Relaxed point defects in ScVTi2O6 (R3)

Each is one defect in a periodic cell, named by the atoms that it adds and removes. Nearby atoms may have rearranged, and its site needn't be the most stable one. Unless it was free, the lattice is the bulk crystal's, which may come from another functional.

One O vacancy (O47Sc8Ti16V8), relaxed in r2SCAN:
79
Lattice="5.0761 -8.8554 0.1089 -10.2091 -0.0328 0.0577 5.091 -20.5392 -9.1635" pbc="T T T"
Sc 2.512 -22.03 -8.861
Sc -0.006 -26.49 -8.767
Sc 5.051 -26.474 -8.798
Sc -2.593 -22.071 -8.848
O -4.085 -19.194 -7.957
O 1.01 -19.142 -7.996
O 3.202 -26.525 -7.861
O 8.363 -26.536 -7.857
O 0.79 -24.824 -7.851
O 5.894 -24.826 -7.879
O -1.59 -23.614 -7.923
O 3.515 -23.587 -7.945
O 0.649 -22.096 -7.93
O 5.815 -22.12 -7.915
O 3.351 -20.392 -7.936
Ti -2.501 -16.127 -7.055
Ti 2.601 -16.112 -7.092
Ti 5.134 -20.556 -7.038
Ti 0.037 -20.535 -7.024
Ti 2.472 -19.138 -6.559
Ti -0.114 -23.582 -6.48
Ti 4.995 -23.573 -6.511
Ti -2.666 -19.146 -6.501
O 1.732 -14.862 -5.752
O -5.884 -13.156 -5.761
O -0.769 -13.151 -5.77
O -0.869 -19.3 -5.714
O 4.272 -19.282 -5.702
O 1.771 -17.579 -5.72
O -3.344 -17.544 -5.694
O -1.005 -16.15 -5.663
O 4.107 -16.126 -5.693
O -3.382 -14.841 -5.729
O 6.671 -20.559 -5.65
O 1.535 -20.546 -5.608
V -0.025 -17.673 -4.656
V 5.084 -17.648 -4.68
V -2.559 -13.23 -4.707
V 2.55 -13.236 -4.732
Sc -5.132 -11.778 -4.261
Sc -0.015 -11.765 -4.279
Sc -2.589 -16.189 -4.192
Sc 2.517 -16.186 -4.222
O 0.979 -13.331 -3.364
O 0.82 -10.117 -3.359
O -6.671 -8.914 -3.395
O -1.562 -8.9 -3.424
O 0.688 -16.284 -3.256
O 5.794 -16.255 -3.282
O -1.749 -14.552 -3.27
O 3.357 -14.546 -3.297
O -4.131 -13.33 -3.337
O -1.837 -11.845 -3.305
O 3.255 -11.832 -3.342
O -4.292 -10.138 -3.327
Ti 2.598 -10.265 -2.453
Ti -5.039 -5.858 -2.469
Ti 0.063 -5.83 -2.503
Ti -2.508 -10.276 -2.426
Ti -5.191 -8.89 -1.952
Ti -0.086 -8.87 -1.98
Ti -2.647 -13.318 -1.899
Ti 2.448 -13.31 -1.917
O -0.817 -4.587 -1.171
O -8.42 -2.888 -1.162
O -3.318 -2.881 -1.196
O 4.094 -10.293 -1.055
O -3.372 -9.031 -1.08
O 1.725 -9.011 -1.12
O -5.873 -7.329 -1.103
O -0.769 -7.302 -1.144
O -3.528 -5.897 -1.077
O 1.561 -5.859 -1.11
O -5.915 -4.616 -1.137
O -1.009 -10.312 -1.031
V -0.004 -2.963 -0.152
V 2.549 -7.38 -0.099
V -5.11 -2.983 -0.133
V -2.51 -7.458 -0.012
